Relaxed structures from a DFT study of Al on S's site in free-standing monolayer 2H-MoS2

They can include metastable forms and reference structures, such as a clean host or a free molecule. Learned potentials proposed many of the starting structures, and made any amorphous part.

A slab (AlMo36S71, charge -2, net moment 1 μB), relaxed in HSE06:
108
Lattice="18.902 0 0 -9.451 16.3696 0 0 0 19" pbc="T T F"
S 0.001 1.819 7.848
S 3.191 1.791 7.828
S 15.714 1.791 7.829
S -1.571 4.595 7.829
S 1.571 4.594 7.828
S -7.832 15.44 7.829
S 7.832 15.44 7.828
S 6.313 1.811 7.873
S 9.452 1.814 7.885
S 12.59 1.812 7.874
S 4.727 4.547 7.87
S 7.877 4.544 7.884
S 11.026 4.544 7.884
S 14.177 4.547 7.871
S -3.15 7.289 7.874
S 0 7.297 7.868
S 3.15 7.289 7.873
S 6.299 7.277 7.883
S 9.452 7.275 7.887
S 12.604 7.277 7.884
S -4.721 10.006 7.885
S -1.573 10.012 7.882
S 1.574 10.012 7.882
S 4.722 10.006 7.885
S 7.873 10.004 7.883
S 11.03 10.004 7.884
S -6.288 12.725 7.874
S -3.141 12.729 7.882
S 0 12.732 7.885
S 3.142 12.729 7.882
S 6.289 12.725 7.873
S 9.452 12.731 7.871
S -4.706 15.449 7.868
S 4.707 15.449 7.869
S -1.568 15.454 7.882
S 1.569 15.454 7.882
Mo 1.614 2.749 9.334
Mo 17.291 2.75 9.335
Mo 9.451 16.326 9.334
Mo 4.729 2.717 9.404
Mo 7.877 2.723 9.429
Mo 11.027 2.723 9.43
Mo 14.175 2.717 9.405
Mo -3.142 5.464 9.405
Mo 0 5.47 9.399
Mo 3.143 5.464 9.404
Mo 6.298 5.455 9.424
Mo 9.451 5.454 9.431
Mo 12.605 5.455 9.424
Mo -4.721 8.187 9.43
Mo -1.573 8.194 9.424
Mo 1.574 8.194 9.423
Mo 4.722 8.187 9.429
Mo 7.874 8.186 9.431
Mo 11.028 8.186 9.431
Mo -6.296 10.915 9.43
Mo -3.146 10.915 9.433
Mo 0 10.917 9.433
Mo 3.147 10.915 9.433
Mo 6.297 10.915 9.429
Mo 9.451 10.916 9.424
Mo -7.865 13.644 9.404
Mo -4.716 13.638 9.424
Mo -1.572 13.639 9.433
Mo 1.572 13.639 9.433
Mo 4.717 13.637 9.423
Mo 7.865 13.644 9.404
Mo -6.289 16.363 9.399
Mo -3.142 16.364 9.423
Mo 0 16.365 9.433
Mo 3.143 16.363 9.424
Mo 6.29 16.362 9.399
S 3.109 1.819 10.94
S 15.795 1.819 10.94
S -1.553 4.51 10.94
S 1.555 4.51 10.939
S -7.897 15.498 10.939
S 7.897 15.496 10.94
S 6.29 1.814 10.969
S 9.452 1.816 10.978
S 12.614 1.814 10.969
S 4.708 4.537 10.952
S 7.87 4.544 10.974
S 11.032 4.544 10.975
S 14.195 4.537 10.953
S -3.14 7.267 10.969
S 0.001 7.27 10.962
S 3.141 7.267 10.968
S 6.296 7.271 10.974
S 9.451 7.275 10.977
S 12.607 7.272 10.975
S -4.723 10.005 10.978
S -1.573 10.003 10.98
S 1.574 10.003 10.979
S 4.724 10.004 10.978
S 7.877 10.01 10.974
S 11.026 10.01 10.974
S -6.303 12.744 10.969
S -3.15 12.733 10.98
S 0 12.732 10.983
S 3.15 12.733 10.979
S 6.303 12.744 10.968
S 9.451 12.752 10.953
S -4.73 15.463 10.962
S -1.576 15.459 10.979
S 1.577 15.459 10.98
S 4.731 15.462 10.962
Al 0.002 1.818 11.172

A slab (AlMo36S71, charge +2, net moment 1 μB), relaxed in HSE06:
108
Lattice="18.902 0 0 -9.451 16.3696 0 0 0 19" pbc="T T F"
S 0 1.809 7.538
S 3.144 1.837 7.562
S 6.296 1.826 7.608
S 9.451 1.823 7.614
S 12.606 1.826 7.608
S 15.759 1.838 7.562
S -1.594 4.546 7.585
S 1.595 4.547 7.585
S 7.877 4.55 7.619
S 11.026 4.55 7.619
S 4.728 4.555 7.62
S 14.175 4.555 7.62
S -3.162 7.262 7.625
S 0 7.266 7.619
S 3.162 7.262 7.625
S 6.305 7.274 7.623
S 9.451 7.274 7.623
S 12.597 7.274 7.623
S -4.732 9.996 7.619
S -1.58 9.993 7.615
S 1.58 9.993 7.615
S 4.732 9.997 7.619
S 7.879 9.998 7.62
S 11.024 9.998 7.62
S -6.311 12.725 7.61
S -3.156 12.726 7.608
S 0 12.726 7.609
S 3.156 12.726 7.608
S 6.311 12.726 7.61
S 9.451 12.722 7.612
S -7.909 15.446 7.568
S 7.909 15.446 7.568
S -4.736 15.46 7.599
S -1.578 15.461 7.605
S 1.578 15.461 7.605
S 4.736 15.46 7.599
Mo 0 0.021 9.098
Mo 3.109 0.018 9.121
Mo 6.289 0.004 9.15
Mo 12.613 0.004 9.149
Mo 15.793 0.018 9.121
Mo -1.536 2.717 9.079
Mo 1.537 2.717 9.078
Mo 0 5.422 9.149
Mo 9.451 0 9.155
Mo 4.706 2.728 9.153
Mo 7.871 2.729 9.164
Mo 11.031 2.728 9.164
Mo 14.196 2.728 9.153
Mo 3.155 5.442 9.175
Mo 15.748 5.442 9.175
Mo 6.304 5.455 9.173
Mo 9.451 5.455 9.171
Mo 12.598 5.455 9.173
Mo -1.579 8.171 9.167
Mo 1.579 8.171 9.167
Mo 4.73 8.18 9.174
Mo 7.878 8.183 9.173
Mo 11.025 8.183 9.173
Mo 14.172 8.18 9.174
Mo -3.154 10.909 9.162
Mo 0 10.905 9.159
Mo 3.155 10.909 9.162
Mo 6.307 10.913 9.166
Mo 9.451 10.911 9.168
Mo 12.596 10.913 9.166
Mo -4.737 13.642 9.152
Mo -1.58 13.641 9.153
Mo 1.58 13.641 9.153
Mo 4.738 13.642 9.152
Mo 7.886 13.648 9.157
Mo 11.016 13.648 9.157
S 3.079 1.813 10.668
S 6.285 1.814 10.704
S 9.451 1.814 10.709
S 12.618 1.814 10.704
S 15.823 1.812 10.668
S -1.542 4.509 10.729
S 1.542 4.51 10.728
S 4.736 4.535 10.716
S 7.878 4.541 10.719
S 11.024 4.541 10.719
S 14.166 4.535 10.716
S -3.153 7.271 10.718
S 0 7.256 10.704
S 3.154 7.271 10.718
S 6.305 7.274 10.724
S 9.451 7.273 10.723
S 12.597 7.274 10.724
S -4.728 10.007 10.716
S -1.576 9.999 10.709
S 1.576 9.999 10.709
S 4.729 10.007 10.716
S 7.877 10.005 10.72
S 11.025 10.005 10.72
S -6.307 12.741 10.707
S -3.157 12.737 10.703
S 0 12.732 10.701
S 3.157 12.737 10.703
S 6.307 12.741 10.707
S 9.451 12.734 10.711
S -7.908 15.508 10.67
S -4.758 15.474 10.682
S -1.584 15.461 10.699
S 1.584 15.461 10.699
S 4.758 15.474 10.682
S 7.908 15.508 10.67
Al 0.003 2.77 11.462

A slab (AlMo36S71, charge +1, net moment 2 μB), relaxed in HSE06:
108
Lattice="18.902 0 0 -9.451 16.3696 0 0 0 19" pbc="T T F"
S 0 1.821 7.647
S 3.187 1.811 7.643
S 15.715 1.811 7.643
S 6.315 1.82 7.709
S 9.451 1.821 7.721
S 12.587 1.82 7.709
S -1.586 4.58 7.673
S 1.586 4.58 7.673
S 4.733 4.562 7.721
S 7.88 4.557 7.729
S 11.023 4.557 7.729
S 14.17 4.562 7.721
S -3.161 7.274 7.74
S 0 7.277 7.736
S 3.161 7.274 7.74
S 6.306 7.287 7.743
S 9.451 7.288 7.746
S 12.596 7.287 7.743
S -4.734 10.006 7.749
S -1.579 9.999 7.742
S 1.58 9.999 7.742
S 4.735 10.006 7.749
S -6.317 12.736 7.745
S -3.155 12.725 7.735
S 0 12.723 7.734
S 3.155 12.725 7.735
S 6.317 12.736 7.745
S -4.726 15.449 7.714
S 4.726 15.449 7.714
S -7.915 15.463 7.711
S -1.573 15.454 7.72
S 1.574 15.454 7.72
S 7.916 15.463 7.711
S 7.881 10.013 7.754
S 11.021 10.013 7.754
S 9.451 12.738 7.753
Mo 1.603 2.715 9.144
Mo 17.299 2.715 9.145
Mo 3.13 0.015 9.237
Mo 15.772 0.015 9.236
Mo 0 0.068 9.245
Mo 4.726 2.726 9.244
Mo 14.176 2.726 9.244
Mo 6.298 0.003 9.26
Mo 9.451 0 9.268
Mo 12.604 0.003 9.26
Mo 7.876 2.73 9.269
Mo 11.026 2.73 9.269
Mo 0 5.431 9.252
Mo 3.151 5.442 9.271
Mo 15.751 5.442 9.271
Mo 6.304 5.46 9.281
Mo 9.451 5.461 9.284
Mo 12.598 5.46 9.281
Mo -1.578 8.174 9.287
Mo 1.578 8.174 9.286
Mo 4.729 8.184 9.295
Mo 7.877 8.191 9.298
Mo 11.025 8.191 9.298
Mo 14.173 8.184 9.295
Mo -6.306 10.922 9.3
Mo -3.153 10.912 9.291
Mo 0 10.907 9.287
Mo 3.153 10.912 9.291
Mo 6.307 10.922 9.299
Mo 9.451 10.924 9.306
Mo -4.731 13.645 9.279
Mo -1.577 13.64 9.277
Mo 1.577 13.64 9.277
Mo 4.732 13.645 9.279
Mo -7.887 13.664 9.295
Mo 7.887 13.664 9.295
S 3.112 1.82 10.77
S 6.291 1.82 10.806
S 9.451 1.818 10.816
S 12.611 1.82 10.806
S 15.79 1.82 10.77
S -1.542 4.476 10.817
S 1.542 4.477 10.817
S 4.73 4.531 10.812
S 7.877 4.542 10.826
S 11.026 4.542 10.826
S 14.173 4.531 10.812
S 0 7.248 10.818
S -3.149 7.257 10.832
S 3.15 7.257 10.832
S 6.302 7.271 10.841
S 9.451 7.273 10.843
S 12.6 7.271 10.841
S -4.726 10.007 10.843
S -1.575 9.996 10.836
S 1.575 9.996 10.836
S 4.727 10.007 10.843
S -3.153 12.74 10.83
S 0 12.734 10.826
S 3.153 12.74 10.83
S -6.303 12.752 10.839
S 6.303 12.752 10.839
S -7.895 15.535 10.803
S -4.744 15.479 10.801
S -1.58 15.466 10.815
S 1.58 15.466 10.815
S 4.744 15.479 10.801
S 7.895 15.535 10.803
S 7.876 10.009 10.851
S 11.027 10.009 10.851
S 9.451 12.751 10.85
Al 0.001 2.546 11.357

A slab (AlMo36S71, net moment 1 μB), relaxed in HSE06:
108
Lattice="18.902 0 0 -9.451 16.3696 0 0 0 19" pbc="T T F"
S 3.204 1.799 7.895
S 6.32 1.816 7.932
S 9.453 1.817 7.939
S 12.587 1.817 7.932
S 15.708 1.803 7.889
S -1.577 4.562 7.917
S 1.586 4.603 7.894
S 4.741 4.556 7.929
S 7.888 4.55 7.938
S 11.031 4.55 7.944
S 14.178 4.55 7.947
S -0.004 7.278 7.947
S 3.158 7.294 7.931
S 6.31 7.283 7.938
S 9.46 7.28 7.947
S 1.569 10.005 7.941
S 4.725 10.006 7.939
S 7.881 10.005 7.944
S -0.009 12.726 7.945
S 3.139 12.724 7.935
S 6.292 12.72 7.932
S 9.455 12.731 7.947
S 4.703 15.447 7.924
S 7.84 15.429 7.888
S -7.863 15.45 7.918
S -4.725 15.455 7.947
S -1.577 15.454 7.942
S 1.563 15.454 7.935
S 0.004 1.82 7.956
S -3.152 7.274 7.954
S 12.606 7.278 7.954
S -4.727 10.002 7.96
S -1.582 10.001 7.953
S 11.031 10.005 7.954
S -6.303 12.73 7.954
S -3.156 12.727 7.953
Mo 17.26 2.712 9.427
Mo 1.663 2.78 9.416
Mo 9.403 16.318 9.427
Mo 3.15 0.018 9.48
Mo 6.305 0.001 9.488
Mo 4.746 2.729 9.47
Mo 7.883 2.729 9.486
Mo 11.025 2.727 9.488
Mo 14.166 2.716 9.478
Mo 0.016 5.448 9.479
Mo -3.143 5.451 9.493
Mo 3.162 5.474 9.469
Mo 6.312 5.462 9.481
Mo 9.457 5.458 9.491
Mo 12.603 5.455 9.496
Mo -4.723 8.182 9.506
Mo -1.577 8.182 9.499
Mo 1.579 8.187 9.487
Mo 4.73 8.19 9.486
Mo 7.88 8.188 9.491
Mo 11.03 8.186 9.501
Mo -6.302 10.916 9.506
Mo -3.152 10.912 9.504
Mo -0.003 10.91 9.495
Mo 3.146 10.911 9.487
Mo 6.299 10.912 9.488
Mo 9.451 10.914 9.496
Mo -7.877 13.649 9.493
Mo -4.729 13.641 9.5
Mo -1.579 13.64 9.495
Mo 1.569 13.637 9.487
Mo 4.716 13.632 9.478
Mo 7.861 13.637 9.478
Mo -0.003 16.366 9.488
Mo 3.138 16.365 9.478
Mo 6.289 16.362 9.459
S 3.162 1.833 11.026
S 6.307 1.822 11.032
S 9.452 1.817 11.035
S 12.597 1.81 11.031
S 15.748 1.791 11.021
S -1.552 4.504 11.025
S 7.879 4.549 11.034
S 11.027 4.543 11.04
S 14.179 4.535 11.034
S 1.593 4.551 11.025
S 4.735 4.552 11.017
S -3.144 7.264 11.049
S 0.007 7.265 11.032
S 3.157 7.278 11.031
S 6.304 7.277 11.034
S 9.452 7.275 11.042
S 12.602 7.271 11.049
S -1.573 10 11.048
S 1.576 10.001 11.039
S 4.724 10.005 11.035
S 7.873 10.006 11.04
S 11.023 10.006 11.049
S -6.307 12.742 11.049
S -3.152 12.735 11.048
S -0.001 12.731 11.04
S 3.146 12.73 11.033
S 6.291 12.731 11.03
S 9.442 12.739 11.034
S -7.902 15.501 11.026
S -4.731 15.471 11.032
S -1.577 15.461 11.039
S 1.572 15.457 11.033
S 4.719 15.456 11.016
S 7.85 15.468 11.022
Al 0.099 1.871 11.112
S -4.726 10.003 11.053

A slab (AlMo36S71, net moment 3 μB), relaxed in HSE06:
108
Lattice="18.902 0 0 -9.451 16.3696 0 0 0 19" pbc="T T F"
S 0 1.826 7.71
S 3.178 1.82 7.727
S 15.724 1.82 7.727
S -1.583 4.581 7.727
S 1.583 4.581 7.727
S -7.857 15.447 7.727
S 7.857 15.447 7.727
S 6.308 1.828 7.785
S 9.451 1.828 7.796
S 12.594 1.828 7.785
S 4.731 4.557 7.784
S 7.878 4.555 7.797
S 11.024 4.555 7.797
S 14.171 4.557 7.784
S -3.156 7.288 7.785
S 0 7.294 7.777
S 3.156 7.288 7.785
S 6.303 7.284 7.797
S 9.451 7.282 7.801
S 12.599 7.284 7.797
S -4.727 10.01 7.796
S -1.576 10.014 7.79
S 1.576 10.014 7.79
S 4.727 10.01 7.796
S 7.876 10.008 7.797
S 11.026 10.008 7.797
S -6.299 12.732 7.785
S -3.148 12.736 7.79
S 0 12.739 7.793
S 3.148 12.736 7.79
S 6.299 12.732 7.785
S 9.451 12.733 7.784
S -4.716 15.462 7.777
S -1.571 15.467 7.79
S 1.572 15.467 7.791
S 4.716 15.462 7.778
Mo 0 0.001 9.229
Mo -1.581 2.738 9.229
Mo 1.581 2.739 9.229
Mo 3.139 0.014 9.298
Mo 6.3 0.009 9.332
Mo 9.451 0.007 9.341
Mo 12.603 0.009 9.332
Mo 15.764 0.014 9.298
Mo 4.718 2.732 9.319
Mo 7.874 2.735 9.343
Mo 11.029 2.735 9.343
Mo 14.184 2.732 9.32
Mo 0 5.45 9.298
Mo -3.143 5.458 9.319
Mo 3.144 5.458 9.319
Mo 6.299 5.463 9.341
Mo 9.451 5.463 9.347
Mo 12.603 5.463 9.341
Mo -4.724 8.19 9.343
Mo -1.576 8.19 9.332
Mo 1.576 8.19 9.331
Mo 4.725 8.19 9.342
Mo 7.876 8.192 9.347
Mo 11.027 8.192 9.347
Mo -6.302 10.922 9.342
Mo -3.15 10.92 9.341
Mo 0 10.919 9.34
Mo 3.15 10.92 9.341
Mo 6.302 10.922 9.342
Mo 9.451 10.922 9.341
Mo -4.727 13.648 9.331
Mo -1.576 13.649 9.34
Mo 1.576 13.649 9.34
Mo 4.727 13.648 9.332
Mo -7.877 13.657 9.319
Mo 7.877 13.657 9.319
S 3.095 1.823 10.844
S 15.807 1.823 10.844
S -1.545 4.508 10.844
S 1.545 4.508 10.844
S -7.901 15.517 10.844
S 7.901 15.517 10.844
S 6.285 1.826 10.88
S 9.451 1.825 10.89
S 12.617 1.826 10.88
S 4.712 4.547 10.873
S 14.19 4.547 10.873
S 7.872 4.552 10.892
S 11.031 4.552 10.892
S -3.142 7.269 10.88
S 0 7.262 10.864
S 3.142 7.269 10.879
S 6.297 7.28 10.892
S 9.451 7.283 10.895
S 12.605 7.28 10.892
S -4.725 10.011 10.89
S -1.574 10.005 10.886
S 1.574 10.005 10.885
S 4.725 10.011 10.889
S 7.877 10.016 10.892
S 11.026 10.016 10.892
S -3.154 12.742 10.885
S 0 12.739 10.887
S 3.155 12.742 10.886
S -6.308 12.753 10.879
S 6.308 12.753 10.879
S 9.451 12.755 10.873
S -4.744 15.478 10.864
S -1.58 15.469 10.885
S 1.581 15.469 10.886
S 4.744 15.478 10.864
Al 0 1.825 11.29

A slab (AlMo36S71, charge -1), relaxed in HSE06:
108
Lattice="18.902 0 0 -9.451 16.3696 0 0 0 19" pbc="T T F"
S 3.202 1.794 7.929
S 15.701 1.794 7.929
S -1.579 4.604 7.929
S 1.58 4.604 7.929
S -7.828 15.428 7.929
S 7.829 15.428 7.929
S 0 1.819 8.023
S 6.319 1.812 7.964
S 9.452 1.814 7.973
S 12.584 1.812 7.964
S 4.731 4.55 7.966
S 7.879 4.545 7.971
S 11.024 4.545 7.971
S 14.172 4.55 7.966
S -3.153 7.293 7.964
S 0 7.293 7.966
S 3.154 7.293 7.964
S 6.301 7.278 7.971
S 9.451 7.275 7.973
S 12.602 7.278 7.971
S -4.721 10.005 7.973
S -1.573 10.011 7.971
S 1.574 10.011 7.971
S 4.722 10.005 7.973
S 7.874 10.002 7.971
S 11.029 10.002 7.971
S -6.286 12.719 7.964
S -3.142 12.729 7.971
S 0 12.732 7.974
S 3.143 12.729 7.971
S 6.287 12.72 7.964
S 9.451 12.726 7.966
S -4.71 15.451 7.966
S -1.569 15.455 7.971
S 1.569 15.455 7.971
S 4.711 15.451 7.966
Mo 4.743 2.719 9.503
Mo 7.88 2.725 9.519
Mo 11.023 2.725 9.519
Mo 14.16 2.719 9.503
Mo 1.667 2.781 9.451
Mo 17.236 2.781 9.452
Mo -3.15 5.476 9.503
Mo 0 5.469 9.502
Mo 3.151 5.476 9.503
Mo 6.304 5.458 9.515
Mo 9.451 5.455 9.519
Mo 12.599 5.458 9.515
Mo -4.725 8.189 9.519
Mo -1.577 8.195 9.516
Mo 1.578 8.195 9.516
Mo 4.726 8.189 9.519
Mo 7.876 8.185 9.519
Mo 11.027 8.185 9.519
Mo -6.296 10.911 9.519
Mo -3.146 10.915 9.522
Mo 0.001 10.916 9.522
Mo 3.147 10.915 9.522
Mo 6.297 10.911 9.519
Mo 9.451 10.909 9.515
Mo -7.858 13.631 9.503
Mo -4.717 13.634 9.516
Mo -1.572 13.639 9.522
Mo 1.573 13.64 9.522
Mo 4.718 13.634 9.516
Mo 7.859 13.631 9.503
Mo 9.451 16.264 9.451
Mo -6.289 16.363 9.502
Mo -3.14 16.366 9.516
Mo 0.001 16.365 9.522
Mo 3.141 16.366 9.516
Mo 6.29 16.363 9.502
Al 0.001 1.818 11.01
S 4.723 4.545 11.049
S 14.18 4.545 11.049
S 9.451 12.735 11.049
S 3.149 1.819 11.051
S 6.304 1.815 11.064
S 9.452 1.816 11.068
S 12.599 1.815 11.064
S 15.754 1.819 11.051
S -1.574 4.545 11.051
S 1.575 4.545 11.051
S 7.875 4.546 11.065
S 11.028 4.546 11.065
S -3.148 7.279 11.064
S 0.001 7.278 11.056
S 3.149 7.279 11.064
S 6.3 7.274 11.065
S 9.451 7.275 11.065
S 12.603 7.274 11.065
S -4.723 10.004 11.068
S -1.574 10.005 11.07
S 1.575 10.005 11.07
S 4.724 10.004 11.068
S 7.876 10.005 11.065
S 11.026 10.005 11.065
S -6.296 12.731 11.064
S -3.147 12.731 11.07
S 0.001 12.732 11.071
S 3.149 12.732 11.07
S 6.297 12.731 11.064
S -7.876 15.461 11.051
S -4.723 15.458 11.056
S -1.573 15.458 11.07
S 1.574 15.458 11.07
S 4.724 15.458 11.056
S 7.877 15.461 11.051

A slab (AlMo36S71, charge -2, net moment 1 μB), relaxed in HSE06:
108
Lattice="18.902 0 0 -9.451 16.3696 0 0 0 19" pbc="T T F"
S 0.001 1.819 7.847
S 3.191 1.791 7.83
S 15.713 1.791 7.83
S -1.57 4.595 7.83
S 1.571 4.595 7.83
S -7.831 15.439 7.83
S 7.832 15.44 7.83
S 6.314 1.812 7.877
S 9.452 1.814 7.89
S 12.589 1.812 7.877
S 4.727 4.548 7.874
S 7.878 4.544 7.889
S 11.026 4.544 7.889
S 14.176 4.548 7.874
S -3.15 7.29 7.877
S 0.001 7.298 7.871
S 3.151 7.29 7.877
S 6.3 7.278 7.888
S 9.452 7.275 7.892
S 12.604 7.278 7.889
S -4.721 10.006 7.89
S -1.573 10.013 7.887
S 1.574 10.013 7.887
S 4.722 10.006 7.89
S 7.874 10.004 7.888
S 11.03 10.004 7.889
S -6.287 12.724 7.877
S -3.14 12.728 7.887
S 0.001 12.732 7.891
S 3.142 12.729 7.887
S 6.289 12.724 7.877
S 9.452 12.73 7.874
S -4.705 15.449 7.871
S 4.706 15.449 7.871
S -1.567 15.454 7.887
S 1.568 15.454 7.887
Mo 1.613 2.75 9.334
Mo 17.29 2.75 9.334
Mo 9.452 16.326 9.334
Mo 4.729 2.717 9.407
Mo 7.877 2.724 9.434
Mo 11.027 2.724 9.434
Mo 14.175 2.717 9.407
Mo -3.142 5.464 9.407
Mo 0.001 5.47 9.4
Mo 3.143 5.464 9.407
Mo 6.298 5.455 9.428
Mo 9.452 5.454 9.437
Mo 12.605 5.455 9.429
Mo -4.721 8.187 9.434
Mo -1.573 8.194 9.427
Mo 1.575 8.194 9.427
Mo 4.722 8.187 9.434
Mo 7.875 8.186 9.436
Mo 11.028 8.186 9.437
Mo -6.296 10.915 9.434
Mo -3.146 10.915 9.438
Mo 0.001 10.917 9.438
Mo 3.147 10.915 9.438
Mo 6.297 10.915 9.434
Mo 9.452 10.916 9.428
Mo -7.864 13.644 9.407
Mo -4.716 13.637 9.427
Mo -1.571 13.639 9.438
Mo 1.573 13.639 9.438
Mo 4.717 13.638 9.427
Mo 7.866 13.644 9.407
Mo -6.288 16.363 9.4
Mo -3.142 16.364 9.427
Mo 0.001 16.365 9.438
Mo 3.143 16.364 9.427
Mo 6.289 16.363 9.4
S 3.107 1.819 10.94
S 15.796 1.819 10.941
S -1.553 4.509 10.941
S 1.554 4.509 10.941
S -7.897 15.498 10.941
S 7.898 15.497 10.941
S 6.289 1.815 10.972
S 9.452 1.816 10.983
S 12.615 1.815 10.973
S 4.708 4.536 10.956
S 7.87 4.544 10.979
S 11.033 4.544 10.98
S 14.195 4.536 10.956
S -3.14 7.266 10.973
S 0.001 7.269 10.964
S 3.141 7.266 10.972
S 6.296 7.271 10.979
S 9.452 7.275 10.982
S 12.607 7.271 10.98
S -4.723 10.005 10.983
S -1.573 10.003 10.984
S 1.574 10.003 10.984
S 4.724 10.005 10.983
S 7.877 10.01 10.979
S 11.026 10.01 10.979
S -6.303 12.745 10.972
S -3.15 12.733 10.984
S 0.001 12.732 10.988
S 3.151 12.733 10.984
S 6.304 12.745 10.972
S 9.452 12.753 10.956
S -4.731 15.463 10.964
S -1.576 15.459 10.984
S 1.577 15.459 10.984
S 4.732 15.463 10.965
Al 0.001 1.819 11.17

A slab (AlMo36S71, charge +2, net moment 1 μB), relaxed in rev-vdW-DF2:
108
Lattice="19.0201 0 0 -9.5101 16.4719 0 0 0 19" pbc="T T F"
S 0 1.825 7.511
S 3.165 1.851 7.538
S 15.855 1.851 7.538
S -7.957 15.546 7.545
S 7.956 15.546 7.545
S 6.337 1.84 7.585
S 9.51 1.837 7.591
S 12.684 1.84 7.585
S -1.602 4.577 7.561
S 1.602 4.578 7.561
S 4.757 4.586 7.595
S 7.926 4.581 7.595
S 11.094 4.581 7.595
S 14.263 4.586 7.595
S -3.181 7.311 7.602
S 0 7.311 7.601
S 3.181 7.311 7.602
S 6.345 7.323 7.599
S 9.51 7.324 7.599
S 12.676 7.323 7.6
S -4.762 10.062 7.598
S -1.59 10.057 7.595
S 1.589 10.057 7.595
S 4.762 10.062 7.598
S 7.928 10.064 7.597
S 11.092 10.064 7.598
S -6.351 12.808 7.589
S -3.176 12.808 7.588
S 0 12.807 7.589
S 3.176 12.808 7.588
S 6.351 12.808 7.589
S 9.51 12.805 7.591
S -4.765 15.558 7.577
S -1.588 15.56 7.584
S 1.588 15.56 7.584
S 4.765 15.558 7.577
Mo 0 0.029 9.094
Mo 3.128 0.021 9.117
Mo 6.328 0.007 9.148
Mo 12.692 0.007 9.148
Mo 15.892 0.021 9.117
Mo -1.548 2.733 9.075
Mo 1.548 2.733 9.075
Mo 4.736 2.748 9.149
Mo 14.284 2.748 9.15
Mo 0 5.453 9.149
Mo 9.51 0.003 9.154
Mo 7.92 2.749 9.161
Mo 11.1 2.749 9.161
Mo 3.174 5.479 9.17
Mo 6.344 5.493 9.168
Mo 9.51 5.493 9.167
Mo 12.676 5.493 9.169
Mo 15.847 5.479 9.17
Mo -1.59 8.223 9.167
Mo 1.59 8.223 9.167
Mo 4.76 8.234 9.172
Mo 7.927 8.237 9.17
Mo 11.093 8.237 9.17
Mo 14.26 8.233 9.172
Mo -3.175 10.979 9.162
Mo 0 10.975 9.159
Mo 3.175 10.979 9.162
Mo 6.346 10.984 9.165
Mo 9.51 10.981 9.167
Mo 12.674 10.984 9.166
Mo -4.767 13.73 9.151
Mo -1.59 13.728 9.153
Mo 1.59 13.728 9.153
Mo 4.767 13.73 9.151
Mo 7.934 13.736 9.156
Mo 11.086 13.736 9.157
S 3.1 1.827 10.684
S 6.324 1.83 10.721
S 9.51 1.829 10.726
S 12.696 1.829 10.721
S 15.92 1.827 10.685
S -1.556 4.538 10.744
S 1.556 4.538 10.743
S 4.766 4.567 10.73
S 7.928 4.573 10.736
S 11.092 4.573 10.736
S 14.254 4.567 10.731
S -3.175 7.316 10.737
S 0 7.299 10.725
S 3.175 7.316 10.736
S 6.345 7.321 10.741
S 9.51 7.321 10.74
S 12.675 7.321 10.742
S -4.759 10.071 10.735
S -1.586 10.063 10.73
S 1.586 10.063 10.729
S 4.759 10.071 10.735
S 7.926 10.069 10.739
S 11.094 10.069 10.739
S -6.346 12.823 10.726
S -3.177 12.819 10.722
S 0 12.814 10.721
S 3.177 12.819 10.722
S 6.346 12.823 10.726
S 9.51 12.816 10.73
S -7.96 15.612 10.687
S -4.789 15.575 10.701
S -1.594 15.561 10.718
S 1.594 15.561 10.718
S 4.789 15.575 10.701
S 7.96 15.611 10.686
Al 0 2.756 11.489
